Relaxed structures: Ti3Ir2In3

Films of Ti3Ir2In3 with (10-10) faces were cut to different thicknesses. Each has the bulk's composition, and bare surfaces. Indices refer to the conventional cell of the ordered crystal (P-62m). The in-plane lattice was held at the bulk's, and all atoms relaxed.

Ti3Ir2In3 (P-62m), relaxed in PBEsol:
{"group": "P-62m", "cell": {"a": 7.299, "c": 2.999}, "sites": [["In", "3g", 0, 0.2358, 0.5], ["Ir", "2d", "1/3", "2/3", 0.5], ["Ti", "3f", 0, 0.5833, 0]]}

The (10-10) surface of Ti3Ir2In3 (P-62m), 6.3 Å film, relaxed in r2SCAN:
8
Lattice="3.0297 0 0 0 7.3384 0 0 0 18.2687" pbc="T T F"
In 1.515 2.825 6.594
Ti 0 5.522 6.792
Ir 1.515 0.123 7.122
Ti 0 0.273 9.134
In 1.515 4.803 9.134
Ir 1.515 0.123 11.147
Ti 0 5.522 11.477
In 1.515 2.825 11.675

The (10-10) surface of Ti3Ir2In3 (P-62m), 6.3 Å film, relaxed in PBEsol:
8
Lattice="2.9989 0 0 0 7.2991 0 0 0 18.2687" pbc="T T F"
In 1.499 2.809 6.647
Ti 0 5.48 6.803
Ir 1.499 0.116 7.124
Ti 0 0.295 9.134
In 1.499 4.793 9.134
Ir 1.499 0.116 11.145
Ti 0 5.48 11.466
In 1.499 2.809 11.622

The (10-10) surface of Ti3Ir2In3 (P-62m), 12.6 Å film, relaxed in r2SCAN:
16
Lattice="3.0297 0 0 0 7.3384 0 0 0 24.5899" pbc="T T F"
In 1.515 3.205 6.498
Ti 0 5.978 6.756
Ir 1.515 0.533 7.237
In 1.515 5.062 9.068
Ti 0 0.302 9.272
In 1.515 2.481 10.489
Ir 1.515 6.941 11.306
Ti 0 4.85 11.776
Ti 0 1.181 12.813
Ir 1.515 3.272 13.284
In 1.515 6.15 14.101
Ti 0 3.972 15.318
In 1.515 1.393 15.522
Ir 1.515 4.203 17.353
Ti 0 2.309 17.834
In 1.515 6.874 18.092

The (10-10) surface of Ti3Ir2In3 (P-62m), 12.6 Å film, relaxed in PBEsol:
16
Lattice="2.9989 0 0 0 7.2991 0 0 0 24.5899" pbc="T T F"
In 1.499 3.186 6.564
Ti 0 5.925 6.787
Ir 1.499 0.525 7.254
In 1.499 5.043 9.094
Ti 0 0.314 9.281
In 1.499 2.472 10.509
Ir 1.499 6.911 11.307
Ti 0 4.822 11.768
Ti 0 1.172 12.822
Ir 1.499 3.262 13.283
In 1.499 6.121 14.081
Ti 0 3.963 15.309
In 1.499 1.393 15.496
Ir 1.499 4.174 17.336
Ti 0 2.276 17.803
In 1.499 6.835 18.026

The (10-10) surface of Ti3Ir2In3 (P-62m), 19.0 Å film, relaxed in r2SCAN:
24
Lattice="3.0297 0 0 0 7.3384 0 0 0 30.9111" pbc="T T F"
In 1.515 3.337 6.475
Ti 0 6.102 6.737
Ir 1.515 0.662 7.2
In 1.515 5.184 9.051
Ti 0 0.432 9.237
In 1.515 2.601 10.49
Ir 1.515 7.071 11.26
Ti 0 4.948 11.762
Ti 0 1.312 12.8
Ir 1.515 3.414 13.316
In 1.515 6.223 13.967
In 1.515 1.478 15.456
Ti 0 4.012 15.456
In 1.515 6.223 16.944
Ir 1.515 3.414 17.595
Ti 0 1.312 18.111
Ti 0 4.948 19.15
Ir 1.515 7.071 19.651
In 1.515 2.601 20.422
Ti 0 0.432 21.674
In 1.515 5.184 21.861
Ir 1.515 0.662 23.711
Ti 0 6.102 24.174
In 1.515 3.337 24.436

The (10-10) surface of Ti3Ir2In3 (P-62m), 19.0 Å film, relaxed in PBEsol:
24
Lattice="2.9989 0 0 0 7.2991 0 0 0 30.9111" pbc="T T F"
In 1.499 3.307 6.564
Ti 0 6.039 6.782
Ir 1.499 0.643 7.233
In 1.499 5.161 9.094
Ti 0 0.44 9.262
In 1.499 2.589 10.528
Ir 1.499 7.041 11.278
Ti 0 4.92 11.769
Ti 0 1.303 12.83
Ir 1.499 3.404 13.327
In 1.499 6.197 13.971
In 1.499 1.485 15.456
Ti 0 4.017 15.456
In 1.499 6.197 16.94
Ir 1.499 3.404 17.585
Ti 0 1.303 18.082
Ti 0 4.92 19.143
Ir 1.499 7.041 19.633
In 1.499 2.589 20.383
Ti 0 0.44 21.649
In 1.499 5.161 21.817
Ir 1.499 0.643 23.679
Ti 0 6.039 24.129
In 1.499 3.307 24.347
